Relaxed surfaces of Nb2O5 (C2/c)

Miller indices refer to the conventional cell with roughly a = 5.5 Å, b = 5.5 Å, c = 25.7 Å, beta = 90.1°. A slab's termination, or an adsorbate's site, needn't be the most stable one. Unless it was free, the lattice is the bulk crystal's, which may come from another functional.

A (110) slab (32 Nb and 80 O atoms), relaxed in r2SCAN with the first 22 atoms held:
112
Lattice="7.7743 0 0 -0.0629 25.8686 0 0 0 22.6307" pbc="T T F"
O 0.03 1.95 10.03
O 3.917 1.95 10.03
O 1.98 4.556 10.03
O 5.867 4.556 10.03
O 1.887 8.861 9.964
O 5.774 8.861 9.964
Nb 1.738 11.043 9.979
O 3.825 10.993 9.96
Nb 5.625 11.043 9.979
O 7.712 10.993 9.96
O 1.914 12.939 9.992
O 5.802 12.939 9.992
Nb 2.091 14.835 10.004
Nb 5.978 14.835 10.004
O 0.004 14.885 10.024
O 3.891 14.885 10.024
O 1.942 17.017 10.019
O 5.829 17.017 10.019
O 1.849 21.322 9.954
O 5.737 21.322 9.954
O 3.799 23.928 9.954
O 7.687 23.928 9.954
O 1.853 21.008 5.833
O 5.739 21.007 5.833
O 3.797 24.071 5.799
O 7.69 24.071 5.799
Nb 1.854 21.188 7.511
Nb 5.741 21.187 7.511
Nb 3.803 23.923 7.48
Nb 7.691 23.923 7.48
O 0.014 8.443 7.697
O 3.902 8.443 7.698
O 3.816 17.35 7.722
O 7.704 17.35 7.722
O 3.799 21.784 7.757
O 7.686 21.783 7.756
O 1.859 23.438 7.765
O 5.746 23.44 7.761
O 0.011 0.096 7.872
O 3.897 0.096 7.872
O 1.972 2.433 7.906
O 5.859 2.433 7.906
O 0.031 4.122 7.899
O 3.918 4.122 7.898
O 1.976 6.474 7.956
O 5.864 6.474 7.956
O 1.849 19.293 8.04
O 5.737 19.294 8.041
Nb 1.839 8.554 8.148
Nb 5.727 8.554 8.148
O 1.914 10.449 8.094
O 5.802 10.45 8.095
O 1.916 15.373 8.2
O 5.804 15.373 8.2
Nb 2.02 17.371 8.185
Nb 5.907 17.371 8.185
Nb 0.028 1.897 8.301
Nb 3.915 1.897 8.301
Nb 1.977 4.642 8.311
Nb 5.864 4.642 8.311
Nb 1.859 21.327 11.666
Nb 5.746 21.327 11.666
Nb 3.805 23.974 11.669
Nb 7.692 23.974 11.669
O 3.857 8.498 11.886
O 7.744 8.498 11.888
O -0.027 17.552 11.929
O 3.86 17.552 11.926
O 1.844 10.738 11.975
O 5.735 10.737 11.975
O 1.983 15.268 12.033
O 5.876 15.267 12.034
O 5.793 6.48 12.149
Nb 1.82 8.31 12.115
Nb 5.706 8.31 12.115
Nb 2.021 17.574 12.138
Nb 5.907 17.574 12.138
O 3.806 21.799 12.072
O 7.694 21.799 12.073
O 5.75 23.45 12.073
O 1.863 23.45 12.073
O 3.815 25.76 12.114
O 7.701 25.76 12.114
O 1.952 2.36 12.193
O 5.839 2.362 12.189
O 0.008 4.014 12.205
O 3.895 4.014 12.203
O 1.907 6.48 12.151
O 1.899 19.518 12.207
O 5.784 19.518 12.207
Nb 0.008 1.886 12.465
Nb 3.896 1.886 12.464
Nb 1.952 4.508 12.48
Nb 5.839 4.508 12.48
Nb 1.769 11.006 13.792
Nb 5.657 11.005 13.792
Nb 2.057 14.896 13.834
Nb 5.945 14.895 13.835
O 1.928 9.039 13.859
O 5.81 9.038 13.861
O 1.925 12.987 13.879
O 5.815 12.988 13.879
O 1.923 16.952 13.874
O 5.804 16.951 13.873
O 0.008 1.769 14.151
O 3.901 1.769 14.15
O 1.957 4.592 14.166
O 5.842 4.594 14.165
O -0.02 11.027 14.28
O 3.868 11.03 14.276
O 3.858 14.949 14.327
O -0.028 14.952 14.331

A (110) slab (32 Nb and 80 O atoms), relaxed in r2SCAN with the first 38 atoms held:
112
Lattice="7.7743 0 0 -0.0629 25.8686 0 0 0 22.6307" pbc="T T F"
O 1.853 21.008 5.833
O 5.739 21.007 5.833
O 3.797 24.071 5.799
O 7.69 24.071 5.799
Nb 1.854 21.188 7.511
Nb 5.741 21.187 7.511
Nb 3.803 23.923 7.48
Nb 7.691 23.923 7.48
O 0.014 8.443 7.697
O 3.902 8.443 7.698
O 3.816 17.35 7.722
O 7.704 17.35 7.722
O 3.799 21.784 7.757
O 7.686 21.783 7.756
O 1.859 23.438 7.765
O 5.746 23.44 7.761
O 0.011 0.096 7.873
O 3.897 0.096 7.873
O 1.972 2.433 7.907
O 5.859 2.433 7.906
O 0.031 4.122 7.899
O 3.918 4.122 7.898
O 1.976 6.474 7.956
O 5.864 6.474 7.956
O 1.849 19.293 8.04
O 5.737 19.294 8.041
Nb 1.839 8.554 8.148
Nb 5.727 8.554 8.148
O 1.914 10.449 8.094
O 5.802 10.45 8.095
O 1.916 15.373 8.2
O 5.804 15.373 8.2
Nb 2.02 17.371 8.185
Nb 5.907 17.371 8.185
Nb 0.028 1.897 8.301
Nb 3.915 1.897 8.301
Nb 1.977 4.642 8.311
Nb 5.864 4.642 8.311
Nb 1.717 11.096 9.875
Nb 5.604 11.093 9.876
O 1.89 12.94 9.867
O 5.777 12.937 9.867
Nb 2.07 14.847 9.943
Nb 5.958 14.844 9.942
O 3.817 24.013 9.875
O 7.703 24.013 9.876
O 0.023 1.886 10.034
O 3.91 1.886 10.034
O 1.972 4.595 10.037
O 5.858 4.595 10.037
O 1.859 8.731 9.978
O 5.746 8.733 9.978
O 3.8 10.939 9.99
O 7.687 10.941 9.991
O 1.979 17.107 10.049
O 5.866 17.107 10.049
O 1.878 21.229 9.971
O 5.766 21.232 9.969
O 0.004 14.884 10.17
O 3.891 14.885 10.17
Nb 3.824 23.991 11.598
Nb 7.711 23.991 11.598
Nb 1.881 21.331 11.682
Nb 5.768 21.331 11.68
O 3.839 8.477 11.893
O 7.725 8.476 11.898
O 1.835 10.741 11.887
O 5.722 10.739 11.89
O 1.985 15.322 12.001
O 5.872 15.321 12
O -0.005 17.607 11.958
O 3.881 17.607 11.957
O 1.882 23.468 11.991
O 5.769 23.468 11.991
Nb 1.796 8.296 12.105
Nb 5.682 8.297 12.107
O 3.827 21.834 12.052
O 7.714 21.834 12.052
O 3.825 25.75 12.119
O -0.063 25.75 12.119
O 1.947 2.352 12.187
O 5.835 2.352 12.186
O 0.003 4.004 12.208
O 3.89 4.004 12.207
O 1.892 6.466 12.192
O 5.776 6.467 12.193
Nb 2.04 17.606 12.186
Nb 5.927 17.605 12.183
O 1.918 19.557 12.306
O 5.804 19.556 12.301
Nb 0.004 1.88 12.466
Nb 3.891 1.879 12.466
Nb 1.947 4.499 12.498
Nb 5.833 4.5 12.498
Nb 1.759 11.022 13.699
Nb 5.646 11.021 13.7
O 1.917 9.07 13.832
O 5.798 9.07 13.836
O 1.929 13.007 13.801
O 5.82 13.007 13.802
Nb 2.062 14.898 13.792
Nb 5.949 14.898 13.791
O 1.943 16.962 13.901
O 5.828 16.962 13.898
O 0.005 1.759 14.151
O 3.894 1.759 14.151
O 1.952 4.556 14.184
O 5.837 4.555 14.184
O 3.856 11.066 14.179
O 7.744 11.062 14.179
O -0.018 14.955 14.283
O 3.87 14.952 14.283

A (110) slab (32 Nb and 80 O atoms), relaxed in r2SCAN with the first 52 atoms held:
112
Lattice="7.7743 0 0 -0.0629 25.8686 0 0 0 22.6307" pbc="T T F"
O 3.858 14.949 5.804
O -0.028 14.952 5.799
O -0.02 11.027 5.851
O 3.868 11.03 5.854
O 0.008 1.769 5.98
O 3.901 1.769 5.98
O 1.957 4.592 5.965
O 5.842 4.594 5.966
O 1.928 9.039 6.271
O 5.81 9.038 6.27
Nb 1.769 11.006 6.339
Nb 5.657 11.005 6.339
O 1.925 12.987 6.251
O 5.815 12.988 6.252
Nb 2.057 14.896 6.297
Nb 5.945 14.895 6.296
O 1.923 16.952 6.257
O 5.804 16.951 6.258
Nb 0.008 1.886 7.666
Nb 3.896 1.886 7.666
Nb 1.952 4.508 7.65
Nb 5.839 4.508 7.651
O 1.952 2.36 7.938
O 5.839 2.362 7.942
O 0.008 4.014 7.926
O 3.895 4.014 7.928
O 1.899 19.518 7.924
O 5.784 19.518 7.923
O 1.907 6.48 7.98
O 5.793 6.48 7.982
Nb 1.82 8.31 8.016
Nb 5.706 8.31 8.016
Nb 2.021 17.574 7.993
Nb 5.907 17.574 7.993
O 3.815 25.76 8.017
O 7.701 25.76 8.016
O 1.983 15.268 8.097
O 5.876 15.267 8.096
O 3.806 21.799 8.059
O 7.694 21.799 8.058
O 5.75 23.45 8.058
O 1.863 23.45 8.058
O 3.857 8.498 8.245
O 7.744 8.498 8.243
O 1.844 10.738 8.156
O 5.735 10.737 8.156
O -0.027 17.552 8.202
O 3.86 17.552 8.205
Nb 1.859 21.327 8.464
Nb 5.746 21.327 8.464
Nb 3.805 23.974 8.462
Nb 7.692 23.974 8.462
O 1.964 4.6 10.042
O 5.852 4.601 10.042
O -0.019 14.882 10.016
O 3.868 14.883 10.013
O 1.957 17.113 10.049
O 5.846 17.112 10.049
O 0.019 1.803 10.052
O 3.905 1.803 10.052
O 1.875 8.672 10.101
O 5.764 8.672 10.101
O 3.833 10.904 10.113
O 7.72 10.905 10.115
O 1.86 21.309 10.179
O 5.748 21.309 10.179
O 3.804 23.982 10.189
O 7.691 23.982 10.189
Nb 1.76 11.055 10.26
Nb 5.647 11.055 10.26
Nb 2.03 14.835 10.261
Nb 5.917 14.834 10.261
O 1.897 12.909 10.38
O 5.783 12.909 10.38
Nb 0.019 1.868 11.778
Nb 3.906 1.868 11.779
Nb 1.967 4.583 11.764
Nb 5.854 4.583 11.764
Nb 1.819 8.403 11.897
Nb 5.707 8.403 11.897
Nb 2.042 17.509 11.868
Nb 5.929 17.508 11.868
O 1.917 10.331 12.034
O 5.803 10.331 12.034
O 1.916 15.463 11.978
O 5.802 15.463 11.978
O 1.963 2.404 12.15
O 5.85 2.404 12.149
O 1.861 19.377 12.063
O 5.749 19.377 12.063
O 0.022 4.057 12.154
O 3.909 4.058 12.154
O 1.968 6.38 12.235
O 5.856 6.38 12.236
O 0.006 0.103 12.318
O 3.894 0.103 12.318
O -0.002 8.324 12.335
O 3.885 8.323 12.334
O 3.837 17.443 12.313
O 7.724 17.442 12.314
O 3.804 21.832 12.361
O 7.691 21.832 12.361
O 1.862 23.477 12.378
O 5.749 23.477 12.378
Nb 1.859 21.276 12.607
Nb 5.746 21.276 12.607
Nb 3.806 23.957 12.667
Nb 7.693 23.957 12.667
O 1.859 21.062 14.283
O 5.746 21.061 14.283
O 3.804 24.058 14.352
O 7.691 24.058 14.352

A (110) slab with H2O added as an adsorbate (2 H, 32 Nb and 81 O atoms), relaxed in r2SCAN with the first 38 atoms held:
115
Lattice="7.7743 0 0 -0.0629 25.8686 0 0 0 22.6307" pbc="T T F"
O 1.853 21.008 5.833
O 5.739 21.007 5.833
O 3.797 24.071 5.799
O 7.69 24.071 5.799
Nb 1.854 21.188 7.511
Nb 5.741 21.187 7.511
Nb 3.803 23.923 7.48
Nb 7.691 23.923 7.48
O 0.014 8.443 7.697
O 3.902 8.443 7.698
O 3.816 17.35 7.722
O 7.704 17.35 7.722
O 3.799 21.784 7.757
O 7.686 21.783 7.756
O 1.859 23.438 7.765
O 5.746 23.44 7.761
O 0.011 0.096 7.873
O 3.897 0.096 7.873
O 1.972 2.433 7.907
O 5.859 2.433 7.906
O 0.031 4.122 7.899
O 3.918 4.122 7.898
O 1.976 6.474 7.956
O 5.864 6.474 7.956
O 1.849 19.293 8.04
O 5.737 19.294 8.041
Nb 1.839 8.554 8.148
Nb 5.727 8.554 8.148
O 1.914 10.449 8.094
O 5.802 10.45 8.095
O 1.916 15.373 8.2
O 5.804 15.373 8.2
Nb 2.02 17.371 8.185
Nb 5.907 17.371 8.185
Nb 0.028 1.897 8.301
Nb 3.915 1.897 8.301
Nb 1.977 4.642 8.311
Nb 5.864 4.642 8.311
Nb 1.721 11.112 9.872
Nb 5.606 11.091 9.876
O 1.891 12.949 9.877
O 5.766 12.934 9.871
Nb 5.952 14.841 9.938
O 3.817 24.018 9.873
O 7.705 24.018 9.873
O 0.024 1.886 10.034
O 3.91 1.886 10.034
O 1.972 4.594 10.038
O 5.859 4.593 10.037
O 1.86 8.725 9.979
O 5.748 8.725 9.977
O 3.799 10.933 9.993
O 7.689 10.945 9.991
Nb 2.063 14.871 9.963
O 1.975 17.102 10.049
O 5.871 17.115 10.044
O 1.878 21.228 9.966
O 5.766 21.23 9.967
O -0.001 14.873 10.167
O 3.885 14.887 10.178
Nb 3.823 23.992 11.595
Nb 7.714 23.992 11.595
Nb 1.882 21.328 11.677
Nb 5.769 21.337 11.678
O 3.838 8.47 11.896
O 7.729 8.47 11.896
O 1.836 10.746 11.888
O 5.725 10.709 11.881
O 3.885 17.628 11.947
O 1.971 15.345 12.042
O 5.873 15.352 11.966
O -0.002 17.628 11.965
O 3.828 21.841 12.05
O 7.715 21.841 12.05
O 1.883 23.473 11.99
O 5.77 23.474 11.99
Nb 1.795 8.288 12.091
Nb 5.681 8.292 12.104
O -0.061 25.751 12.124
O 3.826 25.751 12.124
O 1.949 2.35 12.189
O 5.836 2.349 12.188
O 0.004 4.001 12.206
O 3.891 4.001 12.206
O 1.89 6.462 12.183
O 5.779 6.462 12.187
Nb 2.044 17.595 12.196
Nb 5.927 17.617 12.176
O 1.918 19.565 12.306
O 5.805 19.571 12.314
Nb 0.004 1.876 12.467
Nb 3.893 1.876 12.467
Nb 1.948 4.493 12.494
Nb 5.835 4.496 12.495
Nb 1.767 11 13.699
Nb 5.654 11.013 13.689
O 5.827 12.989 13.721
Nb 5.937 14.887 13.746
O 1.918 9.067 13.831
O 5.807 9.06 13.834
O 1.944 13.013 13.816
Nb 2.101 14.876 13.861
O 1.97 16.994 13.916
O 5.824 16.966 13.886
O 0.006 1.761 14.154
O 3.894 1.761 14.154
O 1.952 4.559 14.18
O 5.84 4.555 14.182
O -0.023 11.063 14.179
O 3.864 11.061 14.18
O 3.928 14.946 14.272
O 7.705 14.96 14.3
O 1.83 15.259 16.083
H 0.905 15.551 16.076
H 2.368 16.024 16.325

A (110) slab with H2O added as an adsorbate (2 H, 32 Nb and 81 O atoms), relaxed in r2SCAN with the first 38 atoms held:
115
Lattice="7.7743 0 0 -0.0629 25.8686 0 0 0 22.6307" pbc="T T F"
O 1.853 21.008 5.833
O 5.739 21.007 5.833
O 3.797 24.071 5.799
O 7.69 24.071 5.799
Nb 1.854 21.188 7.511
Nb 5.741 21.187 7.511
Nb 3.803 23.923 7.48
Nb 7.691 23.923 7.48
O 0.014 8.443 7.697
O 3.902 8.443 7.698
O 3.816 17.35 7.722
O 7.704 17.35 7.722
O 3.799 21.784 7.757
O 7.686 21.783 7.756
O 1.859 23.438 7.765
O 5.746 23.44 7.761
O 0.011 0.096 7.873
O 3.897 0.096 7.873
O 1.972 2.433 7.907
O 5.859 2.433 7.906
O 0.031 4.122 7.899
O 3.918 4.122 7.898
O 1.976 6.474 7.956
O 5.864 6.474 7.956
O 1.849 19.293 8.04
O 5.737 19.294 8.041
Nb 1.839 8.554 8.148
Nb 5.727 8.554 8.148
O 1.914 10.449 8.094
O 5.802 10.45 8.095
O 1.916 15.373 8.2
O 5.804 15.373 8.2
Nb 2.02 17.371 8.185
Nb 5.907 17.371 8.185
Nb 0.028 1.897 8.301
Nb 3.915 1.897 8.301
Nb 1.977 4.642 8.311
Nb 5.864 4.642 8.311
Nb 1.723 11.072 9.905
Nb 5.609 11.099 9.867
O 1.89 12.926 9.888
O 5.785 12.943 9.87
Nb 2.069 14.827 9.938
Nb 5.957 14.847 9.942
O 3.818 24.016 9.875
O 7.703 24.015 9.875
O 0.022 1.885 10.034
O 3.91 1.885 10.034
O 1.972 4.591 10.037
O 5.858 4.592 10.038
O 1.86 8.737 9.979
O 5.741 8.725 9.974
O 3.805 10.948 9.983
O 7.69 10.936 9.997
O 1.978 17.111 10.05
O 5.865 17.112 10.049
O 1.877 21.231 9.968
O 5.765 21.23 9.969
O 0.005 14.891 10.17
O 3.891 14.884 10.167
Nb 3.824 23.993 11.598
Nb 7.711 23.992 11.598
Nb 1.88 21.331 11.679
Nb 5.767 21.332 11.68
O 3.835 8.464 11.897
O 7.714 8.466 11.884
O 1.845 10.715 11.919
O 5.719 10.709 11.861
O 1.985 15.317 11.993
O 5.87 15.335 11.995
O -0.007 17.61 11.96
O 3.88 17.61 11.958
O 1.881 23.468 11.991
O 5.769 23.468 11.992
Nb 1.782 8.306 12.108
Nb 5.674 8.289 12.096
O 3.826 21.834 12.05
O 7.714 21.834 12.05
O -0.063 25.75 12.121
O 3.823 25.75 12.122
O 1.946 2.352 12.186
O 5.834 2.351 12.189
O 0.002 4.003 12.21
O 3.888 4.003 12.21
O 1.885 6.465 12.185
O 5.774 6.458 12.188
Nb 2.041 17.604 12.171
Nb 5.928 17.607 12.184
O 1.917 19.554 12.297
O 5.803 19.559 12.304
Nb 0.005 1.882 12.466
Nb 3.888 1.882 12.466
Nb 1.945 4.511 12.495
Nb 5.833 4.498 12.498
Nb 5.657 11.018 13.665
O 1.891 9.041 13.836
O 5.798 9.064 13.829
Nb 1.733 11.035 13.765
O 1.919 12.995 13.779
O 5.813 13.014 13.753
Nb 2.056 14.902 13.783
Nb 5.946 14.897 13.783
O 1.939 16.953 13.891
O 5.824 16.963 13.899
O 0.007 1.76 14.152
O 3.889 1.76 14.152
O 1.95 4.568 14.183
O 5.837 4.56 14.185
O 3.893 11.059 14.192
O 7.697 11.06 14.171
O -0.02 14.948 14.281
O 3.861 14.941 14.282
O 1.97 10.735 16.025
H 2.871 10.391 16.108
H 1.381 10.018 16.296

A (110) slab with H2O added as an adsorbate (2 H, 32 Nb and 81 O atoms), relaxed in r2SCAN with the first 52 atoms held:
115
Lattice="7.7743 0 0 -0.0629 25.8686 0 0 0 22.6307" pbc="T T F"
O 3.858 14.949 5.804
O -0.028 14.952 5.799
O -0.02 11.027 5.851
O 3.868 11.03 5.854
O 0.008 1.769 5.98
O 3.901 1.769 5.98
O 1.957 4.592 5.965
O 5.842 4.594 5.966
O 1.928 9.039 6.271
O 5.81 9.038 6.27
Nb 1.769 11.006 6.339
Nb 5.657 11.005 6.339
O 1.925 12.987 6.251
O 5.815 12.988 6.252
Nb 2.057 14.896 6.297
Nb 5.945 14.895 6.296
O 1.923 16.952 6.257
O 5.804 16.951 6.258
Nb 0.008 1.886 7.666
Nb 3.896 1.886 7.666
Nb 1.952 4.508 7.65
Nb 5.839 4.508 7.651
O 1.952 2.36 7.938
O 5.839 2.362 7.942
O 0.008 4.014 7.926
O 3.895 4.014 7.928
O 1.899 19.518 7.924
O 5.784 19.518 7.923
O 1.907 6.48 7.98
O 5.793 6.48 7.982
Nb 1.82 8.31 8.016
Nb 5.706 8.31 8.016
Nb 2.021 17.574 7.993
Nb 5.907 17.574 7.993
O 3.815 25.76 8.017
O 7.701 25.76 8.016
O 1.983 15.268 8.097
O 5.876 15.267 8.096
O 3.806 21.799 8.059
O 7.694 21.799 8.058
O 5.75 23.45 8.058
O 1.863 23.45 8.058
O 3.857 8.498 8.245
O 7.744 8.498 8.243
O 1.844 10.738 8.156
O 5.735 10.737 8.156
O -0.027 17.552 8.202
O 3.86 17.552 8.205
Nb 1.859 21.327 8.464
Nb 5.746 21.327 8.464
Nb 3.805 23.974 8.462
Nb 7.692 23.974 8.462
O 0.016 1.799 10.048
O 3.906 1.799 10.049
O 1.961 4.574 10.033
O 5.849 4.591 10.038
O -0.02 14.888 10.013
O 3.87 14.888 10.01
O 1.957 17.116 10.048
O 5.846 17.113 10.05
O 1.878 8.696 10.126
O 5.759 8.691 10.08
O 3.835 10.915 10.116
O 7.71 10.916 10.108
O 1.86 21.308 10.179
O 5.748 21.308 10.179
O 3.804 23.982 10.19
O 7.691 23.983 10.19
Nb 1.754 11.038 10.256
Nb 5.647 11.06 10.254
Nb 2.032 14.821 10.254
Nb 5.918 14.836 10.257
O 1.899 12.909 10.368
O 5.783 12.915 10.384
Nb 0.017 1.862 11.774
Nb 3.906 1.862 11.775
Nb 1.965 4.572 11.752
Nb 5.852 4.577 11.759
Nb 5.713 8.402 11.871
Nb 2.042 17.499 11.866
Nb 5.928 17.504 11.869
Nb 1.8 8.395 11.951
O 5.806 10.328 12.034
O 1.902 10.363 12.026
O 1.915 15.456 11.975
O 5.802 15.461 11.98
O 1.962 2.397 12.146
O 5.849 2.401 12.15
O 1.86 19.371 12.069
O 5.747 19.374 12.067
O 0.023 4.054 12.152
O 3.905 4.055 12.153
O 1.97 6.381 12.192
O 5.858 6.373 12.225
O 0.004 0.097 12.309
O 3.893 0.098 12.309
O 7.746 8.322 12.321
O 3.837 17.437 12.317
O 7.723 17.438 12.319
O 3.915 8.325 12.35
O 3.803 21.823 12.36
O 7.691 21.823 12.36
O 1.861 23.468 12.365
O 5.749 23.467 12.366
Nb 1.858 21.263 12.611
Nb 5.745 21.268 12.611
Nb 3.805 23.947 12.65
Nb 7.694 23.947 12.65
O 2.004 8.727 14.236
H 2.925 9 14.34
O 1.858 21.056 14.288
O 5.745 21.057 14.288
O 3.803 24.05 14.336
O 7.691 24.05 14.336
H 1.469 9.492 14.487

A (110) slab with H2O added as an adsorbate (2 H, 32 Nb and 81 O atoms), relaxed in r2SCAN with the first 38 atoms held:
115
Lattice="7.7743 0 0 -0.0629 25.8686 0 0 0 22.6307" pbc="T T F"
O 1.853 21.008 5.833
O 5.739 21.007 5.833
O 3.797 24.071 5.799
O 7.69 24.071 5.799
Nb 1.854 21.188 7.511
Nb 5.741 21.187 7.511
Nb 3.803 23.923 7.48
Nb 7.691 23.923 7.48
O 0.014 8.443 7.697
O 3.902 8.443 7.698
O 3.816 17.35 7.722
O 7.704 17.35 7.722
O 3.799 21.784 7.757
O 7.686 21.783 7.756
O 1.859 23.438 7.765
O 5.746 23.44 7.761
O 0.011 0.096 7.873
O 3.897 0.096 7.873
O 1.972 2.433 7.907
O 5.859 2.433 7.906
O 0.031 4.122 7.899
O 3.918 4.122 7.898
O 1.976 6.474 7.956
O 5.864 6.474 7.956
O 1.849 19.293 8.04
O 5.737 19.294 8.041
Nb 1.839 8.554 8.148
Nb 5.727 8.554 8.148
O 1.914 10.449 8.094
O 5.802 10.45 8.095
O 1.916 15.373 8.2
O 5.804 15.373 8.2
Nb 2.02 17.371 8.185
Nb 5.907 17.371 8.185
Nb 0.028 1.897 8.301
Nb 3.915 1.897 8.301
Nb 1.977 4.642 8.311
Nb 5.864 4.642 8.311
Nb 1.716 11.093 9.876
Nb 5.604 11.093 9.876
O 1.889 12.936 9.868
O 5.777 12.936 9.87
Nb 2.075 14.844 9.941
Nb 5.963 14.845 9.941
O 3.845 23.815 9.906
O 7.705 24.014 9.856
O 0.023 1.886 10.035
O 3.912 1.978 10.032
O 1.975 4.593 10.038
O 5.853 4.593 10.038
O 1.855 8.728 9.978
O 5.743 8.727 9.978
O 3.798 10.938 9.993
O 7.685 10.937 9.993
O 1.898 21.204 9.965
O 5.773 21.21 9.962
O 1.975 17.105 10.051
O 5.86 17.105 10.05
O 0.006 14.882 10.169
O 3.893 14.881 10.166
Nb -0.049 23.973 11.579
Nb 3.835 24.003 11.631
Nb 1.909 21.323 11.673
Nb 5.777 21.324 11.671
O 3.779 25.842 11.723
O 3.832 8.464 11.894
O 7.719 8.459 11.895
O 1.827 10.732 11.889
O 5.716 10.73 11.889
O -0.022 17.575 11.949
O 1.975 15.312 11.997
O 5.857 15.315 11.996
O 3.866 17.59 11.95
O -0.045 21.819 12.039
O 1.88 23.451 11.955
O 5.798 23.452 11.975
Nb 1.788 8.293 12.113
Nb 5.674 8.292 12.113
O 3.842 21.794 12.075
O -0.058 25.741 12.118
O 1.943 2.35 12.189
O 5.826 2.346 12.179
O -0.004 3.994 12.212
O 1.888 6.456 12.212
O 5.767 6.455 12.213
Nb 1.799 17.598 12.18
Nb 5.688 17.599 12.179
O 3.883 3.98 12.258
O 1.903 19.539 12.305
O 5.814 19.54 12.3
Nb 3.883 1.851 12.354
Nb -0.003 1.855 12.457
Nb 1.933 4.497 12.517
Nb 5.833 4.496 12.514
Nb 1.745 11.028 13.698
Nb 5.633 11.027 13.698
O 1.902 9.065 13.834
O 5.789 9.064 13.834
O 1.909 13.001 13.804
O 5.796 13.001 13.798
Nb 2.06 14.902 13.79
Nb 5.946 14.902 13.788
O 1.874 16.946 13.902
O 5.759 16.947 13.902
O 3.898 1.334 13.998
O 3.837 24.458 13.985
O 7.767 1.747 14.145
O 1.925 4.538 14.204
O 5.85 4.533 14.202
O 3.843 11.057 14.178
O 7.729 11.057 14.178
H 3.846 25.434 14.155
O 3.85 14.946 14.29
O 7.735 14.946 14.288
H 4.253 24.036 14.739

A (110) slab with H2O added as an adsorbate (2 H, 32 Nb and 81 O atoms), relaxed in r2SCAN with the first 52 atoms held:
115
Lattice="7.7743 0 0 -0.0629 25.8686 0 0 0 22.6307" pbc="T T F"
O 3.858 14.949 5.804
O -0.028 14.952 5.799
O -0.02 11.027 5.851
O 3.868 11.03 5.854
O 0.008 1.769 5.98
O 3.901 1.769 5.98
O 1.957 4.592 5.965
O 5.842 4.594 5.966
O 1.928 9.039 6.271
O 5.81 9.038 6.27
Nb 1.769 11.006 6.339
Nb 5.657 11.005 6.339
O 1.925 12.987 6.251
O 5.815 12.988 6.252
Nb 2.057 14.896 6.297
Nb 5.945 14.895 6.296
O 1.923 16.952 6.257
O 5.804 16.951 6.258
Nb 0.008 1.886 7.666
Nb 3.896 1.886 7.666
Nb 1.952 4.508 7.65
Nb 5.839 4.508 7.651
O 1.952 2.36 7.938
O 5.839 2.362 7.942
O 0.008 4.014 7.926
O 3.895 4.014 7.928
O 1.899 19.518 7.924
O 5.784 19.518 7.923
O 1.907 6.48 7.98
O 5.793 6.48 7.982
Nb 1.82 8.31 8.016
Nb 5.706 8.31 8.016
Nb 2.021 17.574 7.993
Nb 5.907 17.574 7.993
O 3.815 25.76 8.017
O 7.701 25.76 8.016
O 1.983 15.268 8.097
O 5.876 15.267 8.096
O 3.806 21.799 8.059
O 7.694 21.799 8.058
O 5.75 23.45 8.058
O 1.863 23.45 8.058
O 3.857 8.498 8.245
O 7.744 8.498 8.243
O 1.844 10.738 8.156
O 5.735 10.737 8.156
O -0.027 17.552 8.202
O 3.86 17.552 8.205
Nb 1.859 21.327 8.464
Nb 5.746 21.327 8.464
Nb 3.805 23.974 8.462
Nb 7.692 23.974 8.462
O 1.969 4.589 10.044
O 5.856 4.576 10.041
O -0.001 14.862 10.027
O 3.885 14.905 10.034
O 5.851 17.1 10.011
O 0.027 1.779 10.06
O 3.908 1.778 10.061
O 1.881 8.621 10.099
O 5.771 8.68 10.099
O 3.838 10.911 10.11
O 7.722 10.933 10.109
O 1.909 17.046 10.08
Nb 1.77 11.146 10.242
Nb 5.955 14.792 10.237
O 5.746 21.326 10.18
O 1.87 21.382 10.178
O 3.812 23.976 10.19
O 7.696 23.976 10.19
Nb 5.658 11.03 10.263
Nb 2.064 14.992 10.267
O 5.782 12.897 10.381
O 1.902 12.968 10.353
Nb 0.03 1.847 11.785
Nb 3.91 1.845 11.787
Nb 1.973 4.581 11.768
Nb 5.86 4.563 11.763
Nb 5.778 17.5 11.797
O 1.868 19.355 11.787
Nb 1.83 8.431 11.888
Nb 5.722 8.391 11.896
O 5.844 15.47 11.948
O 1.923 10.348 12.006
O 5.805 10.32 12.039
O 5.866 19.375 11.96
O 1.954 15.514 12.055
O 1.971 2.373 12.158
O 5.857 2.373 12.154
O 0.027 4.029 12.156
O 3.916 4.03 12.156
O 1.97 6.366 12.236
O 5.861 6.359 12.226
Nb 2.068 17.503 12.156
O 0.026 0.072 12.332
O 3.906 0.069 12.333
O -0.001 8.322 12.333
O 3.898 8.314 12.331
O 3.972 17.47 12.262
O -0.042 21.799 12.348
O 3.824 21.785 12.346
O 1.891 23.426 12.39
O 5.777 23.435 12.389
Nb 1.888 21.195 12.495
O 7.622 17.392 12.601
Nb 5.783 21.257 12.573
Nb -0.045 23.935 12.669
Nb 3.827 23.932 12.668
H -0.038 17.513 13.555
O 1.935 17.808 14.03
O 1.886 20.694 14.131
O 5.777 20.962 14.24
H 1.964 18.7 14.423
O -0.046 24.009 14.356
O 3.824 24.005 14.354
